Relaxed surfaces of Ba4ZrRu3O12 (R-3m)

Miller indices refer to the conventional cell with roughly a = 5.9 Å, c = 29.2 Å. A slab's termination, or an adsorbate's site, needn't be the most stable one. Unless it was free, the lattice is the bulk crystal's, which may come from another functional.

A (01-12) slab with O added as an adsorbate (8 Ba, 25 O, 6 Ru and 2 Zr atoms, net moment 2 μB), relaxed in RPBE with the first 22 atoms held:
41
Lattice="5.9125 0 0 0 10.3811 0 0 0 24.7369" pbc="T T F"
O 0 9.225 6.834
Ba 2.956 9.515 6.896
O 1.608 4.174 7.621
O 4.305 4.174 7.621
Ba 0 6.685 7.683
O 2.956 6.948 7.694
Ru 2.956 2.707 7.906
O 1.572 1.249 8.04
O 4.341 1.249 8.04
Zr 0 10.302 8.511
Ru 2.956 5.146 8.703
O 1.532 8.96 9.279
O 4.381 8.96 9.279
O 2.956 3.367 9.721
Ru 2.956 7.564 9.655
Ba 0 3.387 9.794
O 1.585 6.107 9.898
O 4.327 6.107 9.898
O 0 0.725 10.617
Ba 2.956 0.603 10.734
Ba 0 8.096 11.503
O 2.956 7.973 11.62
O 1.359 2.574 12.385
O 4.568 2.588 12.382
Ba 2.963 5.331 12.548
Ru 0.002 1.088 12.608
O 0.012 5.257 12.607
O 1.41 10.126 12.918
O 4.479 10.146 12.94
Ru 0.008 3.536 13.6
Zr 2.973 8.7 13.697
O 1.421 7.377 14.016
O 4.527 7.393 14.019
O 0.004 1.676 14.538
Ba 2.964 1.903 14.635
Ru 0.013 5.952 14.556
O 1.349 4.412 14.709
O 4.581 4.418 14.708
O 2.885 9.745 15.39
Ba 0.068 9.191 15.54
O 0.013 6.575 16.222

A (01-12) slab (8 Ba, 24 O, 6 Ru and 2 Zr atoms), relaxed in RPBE with the first 22 atoms held:
40
Lattice="5.9125 0 0 0 10.3811 0 0 0 24.7369" pbc="T T F"
O 0 9.225 6.834
Ba 2.956 9.515 6.896
O 1.608 4.174 7.621
O 4.305 4.174 7.621
Ba 0 6.685 7.683
O 2.956 6.948 7.694
Ru 2.956 2.707 7.906
O 1.572 1.249 8.04
O 4.341 1.249 8.04
Zr 0 10.302 8.511
Ru 2.956 5.146 8.703
O 1.532 8.96 9.279
O 4.381 8.96 9.279
O 2.956 3.367 9.721
Ru 2.956 7.564 9.655
Ba 0 3.387 9.794
O 1.585 6.107 9.898
O 4.327 6.107 9.898
O 0 0.725 10.617
Ba 2.956 0.603 10.734
Ba 0 8.096 11.503
O 2.956 7.973 11.62
O 1.375 2.589 12.34
O 4.545 2.591 12.339
Ba 2.959 5.31 12.443
O 0.005 5.33 12.517
Ru 0.002 1.134 12.582
O 1.425 10.117 12.957
O 4.488 10.122 12.96
Ru 0.004 3.552 13.534
Zr 2.959 8.776 13.726
O 1.389 7.447 14.199
O 4.532 7.449 14.197
Ru 0.004 5.99 14.332
O 0.003 1.75 14.543
Ba 2.961 2.012 14.553
O 1.352 4.523 14.617
O 4.568 4.524 14.616
Ba 0.007 9.562 15.341
O 2.951 9.853 15.403

A (01-12) slab with CO added as an adsorbate (8 Ba, 1 C, 25 O, 6 Ru and 2 Zr atoms), relaxed in RPBE with the first 22 atoms held:
42
Lattice="5.9125 0 0 0 10.3811 0 0 0 24.7369" pbc="T T F"
O 0 9.225 6.834
Ba 2.956 9.515 6.896
O 1.608 4.174 7.621
O 4.305 4.174 7.621
Ba 0 6.685 7.683
O 2.956 6.948 7.694
Ru 2.956 2.707 7.906
O 1.572 1.249 8.04
O 4.341 1.249 8.04
Zr 0 10.302 8.511
Ru 2.956 5.146 8.703
O 1.532 8.96 9.279
O 4.381 8.96 9.279
O 2.956 3.367 9.721
Ru 2.956 7.564 9.655
Ba 0 3.387 9.794
O 1.585 6.107 9.898
O 4.327 6.107 9.898
O 0 0.725 10.617
Ba 2.956 0.603 10.734
Ba 0 8.096 11.503
O 2.956 7.973 11.62
O 1.394 2.549 12.369
O 4.516 2.546 12.368
O 5.91 5.193 12.546
Ba 2.955 5.332 12.527
Ru 5.911 1.101 12.597
O 1.408 10.123 12.936
O 4.512 10.116 12.923
Ru 5.911 3.491 13.543
Zr 2.948 8.701 13.711
O 1.397 7.411 14.084
O 4.498 7.401 14.075
O 5.91 1.662 14.539
Ba 2.954 1.952 14.635
Ru 5.906 5.943 14.568
O 1.333 4.367 14.658
O 4.572 4.364 14.656
Ba 5.881 9.373 15.394
O 2.995 9.799 15.378
C 5.902 6.238 16.382
O 5.898 6.394 17.549

A (01-12) slab with CO added as an adsorbate (8 Ba, 1 C, 25 O, 6 Ru and 2 Zr atoms, net moment 2 μB), relaxed in RPBE with the first 22 atoms held:
42
Lattice="5.9125 0 0 0 10.3811 0 0 0 24.7369" pbc="T T F"
O 0 9.225 6.834
Ba 2.956 9.515 6.896
O 1.608 4.174 7.621
O 4.305 4.174 7.621
Ba 0 6.685 7.683
O 2.956 6.948 7.694
Ru 2.956 2.707 7.906
O 1.572 1.249 8.04
O 4.341 1.249 8.04
Zr 0 10.302 8.511
Ru 2.956 5.146 8.703
O 1.532 8.96 9.279
O 4.381 8.96 9.279
O 2.956 3.367 9.721
Ru 2.956 7.564 9.655
Ba 0 3.387 9.794
O 1.585 6.107 9.898
O 4.327 6.107 9.898
O 0 0.725 10.617
Ba 2.956 0.603 10.734
Ba 0 8.096 11.503
O 2.956 7.973 11.62
Ba 3.04 5.147 12.221
O 1.268 2.687 12.361
Ru 0.028 1.108 12.609
O 4.555 2.625 12.56
O 5.885 5.309 12.605
O 4.54 10.139 12.88
O 1.497 10.124 12.974
Ru 0.061 3.591 13.717
Zr 3.079 8.8 13.723
O 4.703 7.536 14.003
Ru 0.313 6.113 14.289
O 1.644 4.574 14.471
O 0.127 1.729 14.562
O 1.533 7.566 14.552
Ba 2.94 2.017 14.667
O 3.247 9.877 15.385
O 4.725 4.148 15.454
Ba 5.9 9.5 15.519
C 5.145 5.332 15.796
O 5.036 5.968 16.838

A (01-12) slab with H added as an adsorbate (8 Ba, 1 H, 24 O, 6 Ru and 2 Zr atoms, net moment 1 μB), relaxed in r2SCAN with the first 13 atoms held:
41
Lattice="5.8111 0 0 0 10.1985 0 0 0 24.6073" pbc="T T F"
O 5.788 9.066 6.822
Ba 2.914 9.344 6.86
O 1.567 4.116 7.621
O 4.25 4.113 7.631
Ba 0 6.549 7.67
O 2.902 6.853 7.692
Ru 2.906 2.679 7.886
O 1.543 1.24 8.035
O 4.252 1.227 8.032
Zr 0.001 10.143 8.486
Ru 2.904 5.069 8.699
O 1.511 8.803 9.245
O 4.301 8.786 9.241
Ru 2.898 7.446 9.63
O 2.896 3.308 9.699
Ba 5.804 3.375 9.788
O 1.514 6.025 9.867
O 4.27 6.02 9.894
O 0.032 0.7 10.549
Ba 2.901 0.673 10.656
Ba 5.805 7.895 11.403
O 2.884 7.803 11.578
O 4.459 2.594 12.181
Ba 2.86 5.065 12.177
O 1.341 2.643 12.281
Ru 5.805 1.124 12.481
O 0.029 5.341 12.466
O 4.4 9.92 12.814
O 1.36 9.86 12.896
Ru 5.746 3.512 13.43
Zr 2.954 8.76 13.569
Ru 5.64 5.84 14.321
O 1.486 7.211 14.34
O 4.448 7.359 14.258
O 5.742 1.725 14.42
O 4.263 4.402 14.429
Ba 2.853 2.122 14.479
O 1.161 4.448 14.675
H 2.091 6.684 14.885
Ba 5.802 9.52 15.261
O 2.954 9.769 15.28

A (01-12) slab with H added as an adsorbate (8 Ba, 1 H, 24 O, 6 Ru and 2 Zr atoms, net moment 1 μB), relaxed in r2SCAN with the first 13 atoms held:
41
Lattice="5.8111 0 0 0 10.1985 0 0 0 24.6073" pbc="T T F"
O 5.788 9.066 6.822
Ba 2.914 9.344 6.86
O 1.567 4.116 7.621
O 4.25 4.113 7.631
Ba 0 6.549 7.67
O 2.902 6.853 7.692
Ru 2.906 2.679 7.886
O 1.543 1.24 8.035
O 4.252 1.227 8.032
Zr 0.001 10.143 8.486
Ru 2.904 5.069 8.699
O 1.511 8.803 9.245
O 4.301 8.786 9.241
Ru 2.899 7.449 9.628
O 2.905 3.308 9.692
Ba 5.809 3.395 9.787
O 1.523 6.024 9.89
O 4.267 6.026 9.902
O 0.003 0.679 10.552
Ba 2.907 0.643 10.666
Ba 5.799 7.896 11.435
O 2.895 7.858 11.558
O 1.358 2.54 12.158
O 4.437 2.515 12.161
Ba 2.885 5.083 12.269
O 5.793 5.167 12.415
Ru 5.806 1.095 12.453
O 1.371 9.956 12.941
O 4.404 9.957 12.965
Ru 5.795 3.434 13.395
Zr 2.888 8.581 13.624
O 1.343 7.269 14.065
O 4.438 7.276 14.084
Ru 5.787 5.845 14.206
Ba 2.886 1.91 14.363
O 1.312 4.385 14.494
O 4.455 4.381 14.478
O 5.791 1.786 14.864
Ba 5.787 9.288 15.284
O 2.878 9.613 15.323
H 0.005 2.467 15.55

A (01-12) slab with H added as an adsorbate (8 Ba, 1 H, 24 O, 6 Ru and 2 Zr atoms, net moment 1 μB), relaxed in r2SCAN with the first 13 atoms held:
41
Lattice="5.8111 0 0 0 10.1985 0 0 0 24.6073" pbc="T T F"
O 5.788 9.066 6.822
Ba 2.914 9.344 6.86
O 1.567 4.116 7.621
O 4.25 4.113 7.631
Ba 0 6.549 7.67
O 2.902 6.853 7.692
Ru 2.906 2.679 7.886
O 1.543 1.24 8.035
O 4.252 1.227 8.032
Zr 0.001 10.143 8.486
Ru 2.904 5.069 8.699
O 1.511 8.803 9.245
O 4.301 8.786 9.241
Ru 2.907 7.446 9.624
O 2.901 3.305 9.698
Ba 5.798 3.396 9.804
O 1.528 6.025 9.89
O 4.275 6.02 9.888
O 5.787 0.703 10.556
Ba 2.894 0.636 10.651
Ba 0.01 7.91 11.431
O 2.94 7.83 11.547
O 1.303 2.602 12.226
Ba 2.854 5.118 12.249
O 4.419 2.571 12.258
O 5.788 5.241 12.424
Ru 5.794 1.119 12.485
O 4.419 9.927 12.868
O 1.432 9.961 12.863
Ru 5.776 3.484 13.441
Zr 2.907 8.62 13.596
O 1.402 7.281 13.984
Ru 0.014 5.929 14.229
O 4.512 7.35 14.171
O 5.766 1.71 14.447
Ba 2.813 1.893 14.36
O 1.303 4.45 14.525
O 4.314 4.427 14.612
Ba 0.011 9.429 15.229
O 2.879 9.658 15.293
H 4.409 4.273 15.557

A (01-12) slab with H added as an adsorbate (8 Ba, 1 H, 24 O, 6 Ru and 2 Zr atoms, net moment 1 μB), relaxed in r2SCAN with the first 13 atoms held:
41
Lattice="5.8111 0 0 0 10.1985 0 0 0 24.6073" pbc="T T F"
O 5.788 9.066 6.822
Ba 2.914 9.344 6.86
O 1.567 4.116 7.621
O 4.25 4.113 7.631
Ba 0 6.549 7.67
O 2.902 6.853 7.692
Ru 2.906 2.679 7.886
O 1.543 1.24 8.035
O 4.252 1.227 8.032
Zr 0.001 10.143 8.486
Ru 2.904 5.069 8.699
O 1.511 8.803 9.245
O 4.301 8.786 9.241
Ru 2.897 7.446 9.599
O 2.903 3.308 9.694
Ba 5.808 3.388 9.826
O 1.517 6.024 9.872
O 4.266 6.031 9.89
O 0.011 0.673 10.575
Ba 2.908 0.686 10.682
Ba 5.793 7.89 11.41
O 2.886 7.843 11.561
O 4.381 2.533 12.236
O 1.378 2.611 12.236
Ba 2.866 5.082 12.264
O 5.771 5.269 12.421
Ru 5.791 1.139 12.507
O 1.419 9.979 12.938
O 4.343 9.959 12.966
Ru 5.775 3.497 13.405
Zr 2.877 8.549 13.453
O 4.396 7.322 14.103
O 1.334 7.359 14.079
Ru 5.778 5.885 14.251
O 5.783 1.752 14.448
Ba 2.874 2.089 14.418
O 4.422 4.408 14.459
O 1.306 4.463 14.514
Ba 5.774 9.429 15.12
O 2.874 9.613 15.509
H 2.86 8.946 16.202

A (01-12) slab (8 Ba, 24 O, 6 Ru and 2 Zr atoms), relaxed in r2SCAN with the first 13 atoms held:
40
Lattice="5.8111 0 0 0 10.1985 0 0 0 24.6073" pbc="T T F"
O 5.788 9.066 6.822
Ba 2.914 9.344 6.86
O 1.567 4.116 7.621
O 4.25 4.113 7.631
Ba 0 6.549 7.67
O 2.902 6.853 7.692
Ru 2.906 2.679 7.886
O 1.543 1.24 8.035
O 4.252 1.227 8.032
Zr 0.001 10.143 8.486
Ru 2.904 5.069 8.699
O 1.511 8.803 9.245
O 4.301 8.786 9.241
Ru 2.901 7.449 9.626
O 2.9 3.307 9.695
Ba 5.805 3.405 9.809
O 1.527 6.026 9.883
O 4.268 6.023 9.892
O 5.81 0.698 10.56
Ba 2.904 0.645 10.663
Ba 5.806 7.894 11.443
O 2.904 7.843 11.545
O 1.358 2.525 12.228
O 4.43 2.504 12.21
Ba 2.884 5.133 12.297
O 5.788 5.229 12.409
Ru 5.806 1.089 12.481
O 1.397 9.948 12.859
O 4.418 9.941 12.869
Ru 5.788 3.469 13.408
Zr 2.889 8.597 13.622
O 1.342 7.31 14.052
O 4.444 7.302 14.091
Ru 5.789 5.86 14.217
O 5.806 1.685 14.416
Ba 2.89 1.991 14.442
O 1.314 4.438 14.498
O 4.437 4.411 14.458
Ba 5.79 9.39 15.25
O 2.92 9.669 15.285
